Relaxed point defects in Si2GeC3 (Cmc21)

Each is one defect in a periodic cell, named by the atoms that it adds and removes. Nearby atoms may have rearranged, and its site needn't be the most stable one. Unless it was free, the lattice is the bulk crystal's, which may come from another functional.

One interstitial H atom (C96Ge32HSi64, charge +1), relaxed in r2SCAN+rVV10:
193
Lattice="-9.3574 0 10.2565 9.3574 0 10.2565 -9.3574 10.8006 0" pbc="T T T"
C -1.602 0.853 1.881
C -3.047 3.56 1.89
C -6.311 8.962 1.898
C -4.675 6.37 1.991
C -9.375 9.053 1.99
Si -3.102 1.809 2.561
Ge -0.041 1.804 2.585
Ge -4.676 4.478 2.57
Si -1.575 4.507 2.562
Si -6.25 7.196 2.565
Si -7.82 9.824 2.611
C 0.015 1.718 4.542
C -3.048 1.833 4.452
C -7.729 4.535 4.453
C -1.616 4.532 4.453
C -6.298 7.232 4.457
C -3.053 7.234 4.455
C -10.98 9.932 4.456
C -7.737 9.927 4.471
C -4.672 4.424 4.553
C -9.356 7.123 4.559
C -4.678 9.826 4.562
Ge -4.677 0.917 5.133
Si -1.577 0.882 5.124
Si 1.585 0.886 5.133
Si -6.25 3.59 5.121
Si -3.098 3.589 5.126
Ge 0.009 3.626 5.137
Si -7.779 6.286 5.127
Ge -4.673 6.314 5.138
Si -1.573 6.291 5.126
Si -12.464 8.988 5.127
Si -6.247 8.981 5.134
Ge -9.368 9.008 5.151
C -1.618 0.863 7.014
C 1.626 0.861 7.017
C -6.299 3.564 7.015
C -3.053 3.562 7.019
C 3.059 3.566 7.024
C -10.981 6.265 7.021
C -7.733 6.263 7.02
C -1.62 6.261 7.019
C -12.414 8.965 7.02
C -6.3 8.96 7.022
C -3.053 8.962 7.019
C -4.676 0.971 7.117
C 4.681 0.97 7.121
C -9.356 3.676 7.114
C 0.004 3.669 7.115
C -4.676 6.371 7.121
C -9.358 9.07 7.125
Si -6.251 1.811 7.677
Si -3.101 1.808 7.684
Ge 0.002 1.78 7.698
Si 3.106 1.808 7.69
Si -7.778 4.509 7.684
Ge -4.676 4.48 7.698
Si -1.574 4.507 7.688
Si 1.578 4.509 7.692
Si -12.459 7.21 7.691
Ge -9.356 7.177 7.702
Si -6.253 7.205 7.691
Si -3.1 7.207 7.689
Ge 0.001 7.179 7.698
Ge -14.036 9.881 7.699
Si -10.934 9.908 7.691
Si -7.78 9.905 7.69
Ge -4.676 9.877 7.7
Si -1.574 9.906 7.685
C -6.306 1.842 9.578
C -3.054 1.838 9.581
C 3.057 1.835 9.581
C 6.3 1.836 9.582
C -10.981 4.538 9.581
C -7.733 4.539 9.582
C -1.621 4.534 9.581
C 1.625 4.535 9.584
C -12.412 7.237 9.585
C -6.301 7.235 9.584
C -3.054 7.235 9.583
C -17.098 9.939 9.579
C -10.981 9.936 9.584
C -7.733 9.936 9.582
C -1.623 9.934 9.581
C -9.379 1.741 9.664
C 0.001 1.726 9.68
C -4.678 4.428 9.683
C 4.682 4.427 9.685
C -9.357 7.127 9.685
C 0.001 7.126 9.684
C -14.039 9.829 9.689
C -4.678 9.827 9.682
Si -7.814 0.91 10.159
Si 7.774 0.888 10.237
Ge -9.358 3.63 10.246
Si -6.253 3.599 10.248
Si -15.614 8.985 10.247
Ge -4.673 0.923 10.254
Si -1.573 0.89 10.251
Si 1.577 0.89 10.251
Ge 4.678 0.917 10.261
Si -12.459 3.59 10.252
Si -3.101 3.593 10.251
Ge 0.001 3.617 10.263
Si 3.105 3.59 10.252
Ge -14.033 6.318 10.264
Si -10.932 6.293 10.253
Si -7.781 6.295 10.254
Ge -4.678 6.321 10.263
Si -1.576 6.288 10.252
Si 1.576 6.287 10.253
Si -12.459 8.991 10.253
Ge -9.356 9.02 10.263
Si -6.254 8.991 10.253
Si -3.105 8.989 10.252
Ge -0.005 9.013 10.258
H -6.75 0.299 11.805
C -7.676 0.83 12.116
C -1.622 0.862 12.144
C 1.628 0.862 12.144
C -6.294 3.585 12.147
C -3.053 3.562 12.146
C 3.061 3.561 12.145
C -10.975 6.259 12.148
C -7.734 6.267 12.148
C -1.625 6.258 12.146
C 1.626 6.26 12.148
C -12.414 8.963 12.148
C -6.3 8.964 12.147
C -3.056 8.963 12.147
C 4.688 0.969 12.245
C -9.338 3.661 12.237
C 0.003 3.67 12.246
C -4.676 6.377 12.247
C -9.357 9.072 12.247
C -4.681 0.979 12.253
Si -3.092 1.81 12.817
Ge 0.004 1.779 12.824
Si 3.107 1.806 12.815
Si -7.772 4.523 12.822
Ge -4.661 4.496 12.832
Si -1.572 4.503 12.817
Si 1.58 4.503 12.816
Si -12.458 7.205 12.82
Ge -9.356 7.183 12.829
Si -6.252 7.212 12.818
Si -3.1 7.208 12.818
Ge -0.004 7.158 12.833
Ge -14.027 9.875 12.842
Si -10.931 9.908 12.817
Si -7.78 9.909 12.815
Ge -4.679 9.879 12.828
Si -1.584 9.894 12.823
Si -6.203 1.883 12.866
C -6.296 1.842 14.728
C -3.053 1.836 14.71
C 3.06 1.835 14.709
C -7.729 4.539 14.713
C -1.622 4.535 14.711
C -6.299 7.236 14.711
C -3.053 7.235 14.712
C -10.979 9.934 14.709
C -7.733 9.935 14.709
C 0.002 1.727 14.809
C -4.675 4.429 14.814
C -9.355 7.126 14.812
C -4.678 9.827 14.811
Ge -4.666 0.916 15.401
Si -1.573 0.888 15.377
Si 1.578 0.89 15.374
Si -6.25 3.603 15.396
Si -3.099 3.591 15.383
Ge 0.004 3.62 15.386
Si -7.778 6.297 15.384
Ge -4.677 6.322 15.396
Si -1.577 6.287 15.384
Si -12.454 8.988 15.384
Ge -9.356 9.018 15.39
Si -6.254 8.991 15.38
C -1.625 0.861 17.271
C 1.624 0.864 17.272
C -3.053 3.563 17.276
C -7.733 6.263 17.277
C -6.301 8.963 17.275
C -4.677 6.373 17.379
C -9.356 9.07 17.373
Si -3.101 1.808 17.944
Ge -0.006 1.786 17.93
Si -1.575 4.51 17.942
Si -6.254 7.208 17.946
Si -7.782 9.905 17.934
Ge -4.674 4.482 17.959
C -6.303 7.235 19.841

One interstitial H atom (C96Ge32HSi64, charge -1), relaxed in r2SCAN+rVV10:
193
Lattice="-9.3574 0 10.2565 9.3574 0 10.2565 -9.3574 10.8006 0" pbc="T T T"
C -1.629 0.862 1.891
C -3.068 3.563 1.889
C -6.303 8.96 1.89
C -4.681 6.371 1.993
C -9.364 9.068 1.99
Si -1.586 4.512 2.548
Si -3.098 1.802 2.556
Ge 0.036 1.807 2.576
Ge -4.682 4.478 2.57
Si -6.254 7.211 2.559
Si -7.785 9.907 2.551
C -1.623 4.536 4.448
C -3.058 1.834 4.453
C -7.734 4.536 4.454
C -6.303 7.235 4.453
C -3.056 7.236 4.453
C -10.983 9.935 4.455
C -7.734 9.934 4.452
C -0.011 1.718 4.569
C -4.68 4.425 4.555
C -9.358 7.126 4.554
C -4.679 9.823 4.56
Ge -4.678 0.919 5.133
Si -1.58 0.888 5.129
Si 1.579 0.892 5.129
Si -6.255 3.59 5.125
Si -3.098 3.589 5.119
Ge 0.006 3.617 5.135
Si -7.782 6.292 5.124
Ge -4.679 6.32 5.131
Si -1.576 6.288 5.12
Si -12.461 8.991 5.123
Ge -9.358 9.021 5.133
Si -6.255 8.992 5.124
C -1.628 0.86 7.026
C 1.622 0.86 7.028
C -6.301 3.564 7.016
C -3.051 3.56 7.012
C 3.06 3.564 7.034
C -10.983 6.265 7.015
C -7.735 6.263 7.016
C -1.624 6.261 7.017
C -12.416 8.965 7.019
C -6.304 8.962 7.021
C -3.055 8.963 7.018
C -4.679 0.973 7.115
C 4.684 0.966 7.137
C -9.359 3.673 7.116
C 0 3.671 7.124
C -4.679 6.375 7.113
C -9.359 9.071 7.12
Si -6.255 1.807 7.689
Si -3.106 1.807 7.693
Ge -0.002 1.779 7.702
Si 3.103 1.805 7.695
Si -7.782 4.509 7.688
Ge -4.671 4.483 7.688
Si -1.574 4.506 7.687
Si 1.576 4.508 7.692
Si -12.463 7.21 7.688
Ge -9.358 7.178 7.702
Si -6.257 7.206 7.691
Si -3.102 7.208 7.686
Ge -0.002 7.182 7.7
Ge -14.039 9.885 7.702
Si -10.936 9.907 7.692
Si -7.783 9.906 7.693
Ge -4.678 9.878 7.704
Si -1.576 9.909 7.688
C -6.305 1.838 9.574
C -3.061 1.835 9.586
C 3.052 1.834 9.59
C 6.3 1.836 9.587
C -10.992 4.54 9.569
C -7.734 4.533 9.574
C -1.62 4.536 9.582
C 1.621 4.536 9.587
C -12.417 7.24 9.582
C -6.306 7.23 9.585
C -3.054 7.236 9.58
C -17.093 9.93 9.569
C -10.983 9.934 9.586
C -7.737 9.932 9.587
C -1.626 9.937 9.582
C -9.362 1.725 9.674
C -0.003 1.725 9.688
C -4.665 4.433 9.659
C 4.674 4.428 9.688
C -9.357 7.122 9.686
C -0.001 7.128 9.684
C -14.04 9.834 9.686
C -4.682 9.823 9.689
Si -7.784 0.886 10.244
Ge -9.367 3.622 10.249
Si -6.238 3.6 10.234
Ge -4.693 0.928 10.291
Si -1.582 0.89 10.257
Si 1.572 0.886 10.257
Ge 4.678 0.917 10.268
Si 7.781 0.892 10.264
Si -12.463 3.592 10.253
Si -3.101 3.591 10.251
Ge -0.002 3.617 10.267
Si 3.1 3.59 10.257
Ge -14.038 6.32 10.266
Si -10.938 6.291 10.251
Si -7.783 6.276 10.274
Ge -4.678 6.318 10.261
Si -1.576 6.291 10.253
Si 1.575 6.292 10.255
Si -15.614 8.993 10.253
Si -12.467 8.996 10.257
Ge -9.36 9.013 10.268
Si -6.258 8.984 10.257
Si -3.103 8.99 10.255
Ge -0.001 9.022 10.263
C -7.749 0.827 12.111
C -1.634 0.861 12.15
C 1.618 0.86 12.15
C -6.232 3.604 12.087
C -3.043 3.563 12.144
C -10.991 6.271 12.144
C -1.624 6.262 12.147
C 1.622 6.263 12.149
C -12.424 8.97 12.15
C -6.309 8.953 12.149
C -3.055 8.964 12.148
C 3.051 3.561 12.151
C -9.405 3.686 12.204
C -7.738 6.219 12.162
C -4.674 6.382 12.245
C -4.723 0.997 12.27
C 4.673 0.969 12.251
C 0.001 3.671 12.25
C -9.36 9.064 12.251
Si -3.129 1.805 12.816
Ge -0.008 1.777 12.826
Si 3.099 1.805 12.818
Ge -4.664 4.489 12.815
Si -1.575 4.507 12.816
Si 1.575 4.508 12.818
Si -12.463 7.215 12.816
Ge -9.345 7.157 12.825
Si -6.271 7.185 12.815
Si -3.104 7.212 12.815
Ge -0.004 7.182 12.826
Ge -14.049 9.907 12.829
Si -10.938 9.904 12.816
Si -7.785 9.902 12.818
Ge -4.684 9.874 12.826
Si -1.578 9.919 12.814
Si -6.371 1.889 12.86
Si -7.773 4.373 12.853
H -7.747 2.731 13.461
C -3.051 1.836 14.713
C 3.053 1.835 14.711
C -1.622 4.536 14.71
C -7.726 4.555 14.745
C -6.3 7.237 14.713
C -3.056 7.237 14.71
C -10.983 9.937 14.71
C -7.736 9.935 14.712
C 0 1.726 14.811
C -6.272 1.822 14.755
C -4.675 4.428 14.808
C -9.359 7.127 14.814
C -4.68 9.828 14.811
Ge -4.667 0.912 15.408
Si -1.578 0.891 15.38
Si 1.574 0.89 15.38
Si -6.25 3.589 15.396
Si -3.104 3.589 15.379
Ge 0 3.618 15.391
Si -7.781 6.299 15.39
Ge -4.68 6.317 15.389
Si -1.577 6.292 15.378
Si -12.463 8.99 15.379
Ge -9.362 9.016 15.387
Si -6.253 8.989 15.378
C -1.625 0.863 17.274
C 1.622 0.863 17.271
C -3.058 3.561 17.274
C -7.735 6.268 17.286
C -6.301 8.964 17.272
C -4.68 6.372 17.376
C -9.36 9.072 17.371
Si -1.582 4.51 17.941
Si -6.255 7.21 17.948
Si -7.783 9.905 17.939
Si -3.102 1.806 17.951
Ge -0.002 1.779 17.955
Ge -4.678 4.481 17.961
C -6.302 7.236 19.841

One interstitial H atom (C96Ge32HSi64, atomic moments summing to 0.6 μB), relaxed in r2SCAN+rVV10:
193
Lattice="-9.3574 0 10.2565 9.3574 0 10.2565 -9.3574 10.8006 0" pbc="T T T"
C -1.629 0.859 1.888
C -3.057 3.562 1.892
C -6.301 8.961 1.892
C -4.679 6.372 1.992
C -9.358 9.071 1.991
Si -3.102 1.805 2.561
Ge 0.002 1.783 2.566
Ge -4.678 4.48 2.57
Si -1.579 4.51 2.558
Si -6.255 7.206 2.56
Si -7.781 9.905 2.558
C -3.057 1.835 4.455
C -7.733 4.536 4.454
C -1.624 4.537 4.454
C -6.302 7.237 4.454
C -3.056 7.235 4.455
C -10.981 9.936 4.455
C -7.735 9.935 4.455
C -0.006 1.722 4.564
C -4.678 4.427 4.555
C -9.357 7.127 4.555
C -4.678 9.824 4.555
Ge -4.68 0.92 5.134
Si -1.582 0.889 5.128
Si 1.574 0.885 5.136
Si -6.254 3.592 5.124
Si -3.102 3.591 5.124
Ge -0.004 3.621 5.144
Si -7.78 6.292 5.124
Ge -4.679 6.319 5.134
Si -1.576 6.293 5.125
Si -12.459 8.991 5.125
Ge -9.359 9.018 5.136
Si -6.255 8.991 5.126
C -1.624 0.862 7.022
C 1.623 0.861 7.026
C -6.3 3.563 7.018
C -3.053 3.562 7.018
C 3.059 3.565 7.028
C -10.98 6.264 7.018
C -7.735 6.263 7.017
C -1.622 6.262 7.019
C -12.414 8.962 7.019
C -6.302 8.964 7.02
C -3.055 8.962 7.019
C -4.679 0.973 7.117
C 4.68 0.971 7.123
C -9.358 3.673 7.117
C 0 3.674 7.125
C -4.679 6.374 7.117
C -9.358 9.073 7.12
Si -6.255 1.807 7.687
Si -3.104 1.806 7.69
Ge -0.002 1.781 7.702
Si 3.104 1.807 7.693
Si -7.781 4.508 7.686
Ge -4.675 4.482 7.695
Si -1.577 4.508 7.693
Si 1.576 4.51 7.693
Si -12.46 7.207 7.69
Ge -9.357 7.18 7.699
Si -6.256 7.207 7.688
Si -3.102 7.207 7.689
Ge -0.001 7.183 7.701
Ge -14.036 9.882 7.699
Si -10.935 9.906 7.691
Si -7.781 9.905 7.693
Ge -4.677 9.878 7.701
Si -1.576 9.908 7.689
C -6.302 1.837 9.579
C -3.057 1.836 9.584
C 3.056 1.836 9.586
C 6.302 1.837 9.584
C -10.983 4.538 9.579
C -7.735 4.537 9.578
C -1.624 4.537 9.586
C 1.622 4.537 9.586
C -12.413 7.237 9.584
C -6.301 7.237 9.583
C -3.056 7.237 9.583
C -17.092 9.934 9.577
C -10.98 9.936 9.585
C -7.734 9.936 9.586
C -1.622 9.936 9.582
C -9.357 1.726 9.68
C 0 1.726 9.686
C -4.675 4.429 9.675
C 4.68 4.427 9.687
C -9.357 7.127 9.683
C 0 7.128 9.685
C -14.036 9.828 9.683
C -4.678 9.827 9.685
Si -7.781 0.888 10.246
Si -6.251 3.595 10.241
Ge -4.681 0.92 10.266
Si -1.577 0.891 10.254
Si 1.577 0.891 10.255
Ge 4.68 0.918 10.265
Si 7.781 0.891 10.253
Si -12.459 3.592 10.255
Ge -9.36 3.62 10.255
Si -3.103 3.592 10.253
Ge -0.001 3.619 10.265
Si 3.103 3.593 10.255
Ge -14.036 6.32 10.265
Si -10.933 6.292 10.254
Si -7.78 6.29 10.254
Ge -4.679 6.319 10.263
Si -1.576 6.293 10.255
Si 1.576 6.293 10.254
Si -15.613 8.993 10.254
Si -12.461 8.992 10.254
Ge -9.357 9.018 10.265
Si -6.254 8.991 10.255
Si -3.101 8.992 10.254
Ge 0.001 9.02 10.264
C -7.735 0.849 12.133
C -1.623 0.862 12.148
C 1.622 0.862 12.148
C -6.279 3.577 12.125
C -3.052 3.562 12.148
C 3.056 3.563 12.148
C -10.982 6.265 12.148
C -7.734 6.263 12.148
C -1.622 6.262 12.149
C 1.622 6.262 12.148
C -12.415 8.963 12.148
C -6.301 8.963 12.149
C -3.055 8.963 12.148
C -4.681 0.973 12.25
C 4.677 0.972 12.248
C -9.37 3.681 12.231
C 0.001 3.672 12.248
C -4.677 6.376 12.247
C -9.358 9.072 12.248
Si -6.267 1.817 12.814
Si -3.104 1.806 12.817
Ge -0.001 1.78 12.826
Si 3.101 1.807 12.817
Si -7.779 4.493 12.816
Ge -4.67 4.485 12.825
Si -1.575 4.507 12.818
Si 1.577 4.507 12.817
Si -12.461 7.208 12.817
Ge -9.356 7.179 12.827
Si -6.256 7.206 12.817
Si -3.101 7.208 12.818
Ge 0 7.181 12.828
Ge -14.037 9.883 12.827
Si -10.935 9.907 12.817
Si -7.782 9.906 12.817
Ge -4.677 9.88 12.828
Si -1.576 9.908 12.817
H -7.711 2.728 13.627
C -6.296 1.836 14.725
C -3.055 1.837 14.712
C 3.055 1.837 14.711
C -7.731 4.545 14.724
C -1.621 4.537 14.712
C -6.3 7.239 14.712
C -3.055 7.237 14.712
C -10.982 9.938 14.711
C -7.735 9.936 14.712
C 0.001 1.727 14.811
C -4.675 4.429 14.812
C -9.358 7.129 14.812
C -4.677 9.828 14.811
Ge -4.667 0.911 15.397
Si -1.575 0.892 15.381
Si 1.576 0.891 15.38
Si -6.246 3.599 15.397
Si -3.1 3.592 15.382
Ge 0.002 3.619 15.39
Si -7.781 6.303 15.386
Ge -4.677 6.321 15.393
Si -1.575 6.293 15.381
Si -12.459 8.99 15.381
Ge -9.36 9.02 15.39
Si -6.253 8.994 15.38
C -1.623 0.863 17.274
C 1.622 0.862 17.274
C -3.057 3.562 17.275
C -7.735 6.266 17.279
C -6.3 8.963 17.274
C -4.679 6.372 17.377
C -9.358 9.073 17.373
Si -3.101 1.807 17.947
Si -1.578 4.508 17.943
Si -6.254 7.209 17.948
Si -7.781 9.905 17.942
Ge 0 1.781 17.954
Ge -4.676 4.482 17.962
C -6.301 7.238 19.841
